Relaxed structures: P4/mmm MnGa(001) on P4/nmm NaMgAs(001)

5 cells of MnGa(001) on 2 of NaMgAs(001), with [2-10] along [110]; the film is strained by −0.2% and −0.2% in the plane and +0.2% along its normal. The learned potential PET-MAD placed the film on the substrate, for up to three pairs of terminations. DFT then relaxed up to 6 Å on each side of the interface, with the rest of the substrate held and the rest of the film rigid, and the same atoms of each slab alone.

The interface (12 As, 20 Ga, 12 Mg, 20 Mn and 12 Na atoms), relaxed in r2SCAN+rVV10:
76
Lattice="4.3654 4.3654 0 -4.3654 4.3654 0 0 0 48" pbc="T T F"
Na -0.007 2.186 6.663
Na -0.007 6.552 6.663
As -2.193 4.369 7.584
As 2.172 4.369 7.584
Mg 2.173 2.184 9.143
Mg -0.012 4.365 9.142
Mg 4.353 4.365 9.142
Mg 2.173 6.549 9.143
As -0.008 2.185 10.671
As -0.008 6.55 10.671
Na -2.183 4.365 11.686
Na 2.183 4.365 11.686
Na 0 2.183 13.595
Na 0 6.548 13.595
As -2.183 4.365 14.639
As 2.183 4.365 14.639
Mg 0 0 16.182
Mg -2.183 2.183 16.182
Mg 2.183 2.183 16.182
Mg 0 4.365 16.182
As 0 2.183 17.725
As 0 6.548 17.725
Na -2.183 4.365 18.77
Na 2.183 4.365 18.77
Na 0 2.183 20.678
Na 0 6.548 20.678
As -2.184 4.359 21.749
As 2.179 4.359 21.744
Mg -0.001 4.36 23.302
Mg 4.36 4.36 23.297
Mg -2.185 6.544 23.3
Mg 2.18 6.54 23.299
As -0.003 2.177 24.882
As -0.003 6.543 24.883
Na -2.196 4.356 25.778
Na 2.189 4.361 25.827
Mn -0.398 0.865 28.479
Mn 0.45 3.508 28.485
Mn 1.348 6.128 28.484
Mn -1.295 6.976 28.48
Mn -2.157 4.37 28.714
Ga 1.32 1.784 30.34
Ga -1.268 2.588 30.34
Ga 2.21 4.369 30.327
Ga -0.377 5.259 30.34
Ga 0.427 7.846 30.34
Mn -2.157 4.369 32.102
Mn -0.413 0.876 32.16
Mn 0.465 3.497 32.158
Mn 1.336 6.113 32.158
Mn -1.284 6.991 32.16
Ga 1.336 1.75 33.946
Ga -1.284 2.623 33.946
Ga 2.209 4.369 33.946
Ga -0.41 5.242 33.946
Ga 0.462 7.862 33.946
Mn -0.41 0.877 35.771
Mn 0.462 3.496 35.771
Mn -2.157 4.369 35.771
Mn 1.336 6.115 35.771
Mn -1.284 6.988 35.771
Ga 1.336 1.75 37.595
Ga -1.284 2.623 37.595
Ga 2.209 4.369 37.595
Ga -0.41 5.242 37.595
Ga 0.462 7.862 37.595
Mn -0.41 0.877 39.42
Mn 0.462 3.496 39.42
Mn -2.157 4.369 39.42
Mn 1.336 6.115 39.42
Mn -1.284 6.988 39.42
Ga 1.336 1.75 41.244
Ga -1.284 2.623 41.244
Ga 2.209 4.369 41.244
Ga -0.41 5.242 41.244
Ga 0.462 7.862 41.244

The strained slab of P4/mmm MnGa(001) alone (20 Ga and 20 Mn atoms), relaxed in r2SCAN+rVV10:
40
Lattice="4.3654 4.3654 0 -4.3654 4.3654 0 0 0 25.92" pbc="T T F"
Mn -0.412 0.881 6.632
Mn 0.461 3.5 6.632
Mn -2.158 4.373 6.632
Mn 1.334 6.119 6.632
Mn -1.285 6.992 6.632
Ga 1.334 1.754 8.425
Ga -1.285 2.627 8.425
Ga 2.207 4.373 8.425
Ga -0.412 5.246 8.425
Ga 0.461 7.865 8.425
Mn -0.412 0.881 10.231
Mn 0.461 3.5 10.231
Mn -2.158 4.373 10.231
Mn 1.334 6.119 10.231
Mn -1.285 6.992 10.231
Ga 1.334 1.754 12.048
Ga -1.285 2.627 12.048
Ga 2.207 4.373 12.048
Ga -0.412 5.246 12.048
Ga 0.461 7.865 12.048
Mn -0.412 0.881 13.872
Mn 0.461 3.5 13.872
Mn -2.158 4.373 13.872
Mn 1.334 6.119 13.872
Mn -1.285 6.992 13.872
Ga 1.334 1.754 15.697
Ga -1.285 2.627 15.697
Ga 2.207 4.373 15.697
Ga -0.412 5.246 15.697
Ga 0.461 7.865 15.697
Mn -0.412 0.881 17.521
Mn 0.461 3.5 17.521
Mn -2.158 4.373 17.521
Mn 1.334 6.119 17.521
Mn -1.285 6.992 17.521
Ga 1.334 1.754 19.346
Ga -1.285 2.627 19.346
Ga 2.207 4.373 19.346
Ga -0.412 5.246 19.346
Ga 0.461 7.865 19.346

The interface (12 As, 20 Ga, 12 Mg, 20 Mn and 12 Na atoms), relaxed in r2SCAN+rVV10:
76
Lattice="4.3654 4.3654 0 -4.3654 4.3654 0 0 0 48" pbc="T T F"
Na -0.007 2.186 6.65
Na -0.007 6.552 6.65
As -2.193 4.369 7.571
As 2.172 4.369 7.571
Mg 2.173 2.184 9.13
Mg -0.012 4.365 9.128
Mg 4.353 4.365 9.128
Mg 2.173 6.549 9.13
As -0.008 2.185 10.658
As -0.008 6.55 10.658
Na -2.183 4.365 11.673
Na 2.183 4.365 11.673
Na 0 2.183 13.581
Na 0 6.548 13.581
As -2.183 4.365 14.626
As 2.183 4.365 14.626
Mg 0 0 16.169
Mg -2.183 2.183 16.169
Mg 2.183 2.183 16.169
Mg 0 4.365 16.169
As 0 2.183 17.712
As 0 6.548 17.712
Na -2.183 4.365 18.756
Na 2.183 4.365 18.756
Na 0 2.183 20.665
Na 0 6.548 20.665
As -2.202 4.374 21.705
As 2.165 4.368 21.698
Mg -0.016 4.373 23.245
Mg 4.341 4.37 23.249
Mg 2.165 6.55 23.241
Mg 2.162 2.193 23.254
As -0.023 2.189 24.795
As -0.018 6.553 24.795
Na -2.198 4.348 25.757
Na 2.143 4.399 25.886
Ga -0.497 0.942 28.576
Ga 0.377 3.591 28.575
Ga 1.266 6.195 28.573
Ga -1.384 7.068 28.578
Ga -2.242 4.45 28.661
Mn 1.238 1.834 30.391
Mn -1.356 2.697 30.393
Mn 2.122 4.449 30.421
Mn -0.49 5.335 30.392
Mn 0.372 7.929 30.392
Ga -0.493 0.954 32.209
Ga 0.374 3.578 32.209
Ga -2.242 4.449 32.201
Ga 1.253 6.197 32.209
Ga -1.371 7.065 32.209
Mn 1.25 1.829 34.025
Mn -1.369 2.702 34.025
Mn 2.123 4.448 34.025
Mn -0.496 5.322 34.025
Mn 0.377 7.941 34.025
Ga -0.496 0.956 35.849
Ga 0.377 3.575 35.849
Ga -2.242 4.448 35.849
Ga 1.25 6.194 35.849
Ga -1.369 7.068 35.849
Mn 1.25 1.829 37.674
Mn -1.369 2.702 37.674
Mn 2.123 4.448 37.674
Mn -0.496 5.322 37.674
Mn 0.377 7.941 37.674
Ga -0.496 0.956 39.498
Ga 0.377 3.575 39.498
Ga -2.242 4.448 39.498
Ga 1.25 6.194 39.498
Ga -1.369 7.068 39.498
Mn 1.25 1.829 41.323
Mn -1.369 2.702 41.323
Mn 2.123 4.448 41.323
Mn -0.496 5.322 41.323
Mn 0.377 7.941 41.323

The strained slab of P4/mmm MnGa(001) alone (20 Ga and 20 Mn atoms), relaxed in r2SCAN+rVV10:
40
Lattice="4.3654 4.3654 0 -4.3654 4.3654 0 0 0 25.92" pbc="T T F"
Ga -0.495 0.956 6.574
Ga 0.378 3.575 6.574
Ga -2.241 4.448 6.574
Ga 1.251 6.194 6.574
Ga -1.368 7.067 6.574
Mn 1.251 1.829 8.399
Mn -1.368 2.702 8.399
Mn 2.124 4.448 8.399
Mn -0.495 5.321 8.399
Mn 0.378 7.94 8.399
Ga -0.495 0.956 10.223
Ga 0.378 3.575 10.223
Ga -2.241 4.448 10.223
Ga 1.251 6.194 10.223
Ga -1.368 7.067 10.223
Mn 1.251 1.829 12.048
Mn -1.368 2.702 12.048
Mn 2.124 4.448 12.048
Mn -0.495 5.321 12.048
Mn 0.378 7.94 12.048
Ga -0.495 0.956 13.872
Ga 0.378 3.575 13.872
Ga -2.241 4.448 13.872
Ga 1.251 6.194 13.872
Ga -1.368 7.067 13.872
Mn 1.251 1.829 15.697
Mn -1.368 2.702 15.697
Mn 2.124 4.448 15.697
Mn -0.495 5.321 15.697
Mn 0.378 7.94 15.697
Ga -0.495 0.956 17.521
Ga 0.378 3.575 17.521
Ga -2.241 4.448 17.521
Ga 1.251 6.194 17.521
Ga -1.368 7.067 17.521
Mn 1.251 1.829 19.346
Mn -1.368 2.702 19.346
Mn 2.124 4.448 19.346
Mn -0.495 5.321 19.346
Mn 0.378 7.94 19.346
